Ru6Cd5P (Immm)

This crystal was derived from Ru6Al5P (Immm; itself a constructed crystal) by replacing Al by In, then replacing In by Cd.

We optimised the atoms and lattice with plane-wave r2SCAN in our DFT code, keeping the symmetry. We then ran the hybrid HSE06 (our DFT code) on the result. For comparison we relaxed it with PBEsol (our DFT code).

Computing times, on virtual CPUs of a shared Intel Xeon server
Method | k-points | One run
r2SCAN (our DFT code) | 7×7×7 | 2.2 min on 4 CPUs
r2SCAN (VASP) | 7×7×7 | not given
PBEsol (our DFT code) | 7×7×7 | 2.8 min on 2 CPUs
HSE06 (our DFT code) | 7×7×7 | 2.9 min on 16 CPUs
HISS (our DFT code) | 7×7×7 | 3.1 min on 16 CPUs
One run is the wall time to compute the 12-atom cell from scratch, at fixed geometry with those k-points, plus any analysis of its bands, orbitals and charges, which differs between methods.

r2SCAN tends to overstate a metal's moments. The formation energy's elemental references include orthorhombic P. HSE06 tends to make a metal's bands too wide and its moments too large, so a GGA is often nearer to measurement. The spins were started parallel, and another order may lie lower.

Formation energy (eV/atom): r2SCAN gives 0.205, PBEsol gives 0.238
Spin moment per atom (μB): r2SCAN gives 0.37, HSE06 gives 0.45, PBEsol gives 0.07
Volume per atom (Å³): r2SCAN gives 16.04, PBEsol gives 15.63
Bulk modulus (GPa): PBEsol gives 147

It has no band gap in r2SCAN, and the states at the Fermi level are mainly Ru d. It has none in HSE06 or HISS either.

At 0 K, PBEsol finds no imaginary vibration at the zone centre, though the machine-learned potential PET-OMat-S finds it unstable, with imaginary vibration in a supercell of 48 atoms (down to 60i cm⁻¹). In r2SCAN it is unstable against its elements.

The crystal is orthorhombic (Immm). Its primitive cell in POSCAR format:
Ru6Cd5P
1.0
-4.4066 0 0
0 6.6251 0
2.2033 -3.3125 -6.5923
Cd P Ru
5 1 6
Direct
0.5 0 0
0.8406 0.8406 0.6813
0.1594 0.1594 0.3187
0.2004 0.7004 0.4008
0.7996 0.2996 0.5992
0.5 0.5 0
0 0.3129 0
0 0.6871 0
0.6409 0.8526 0.2818
0.3591 0.1474 0.7182
0.6409 0.4292 0.2818
0.3591 0.5708 0.7182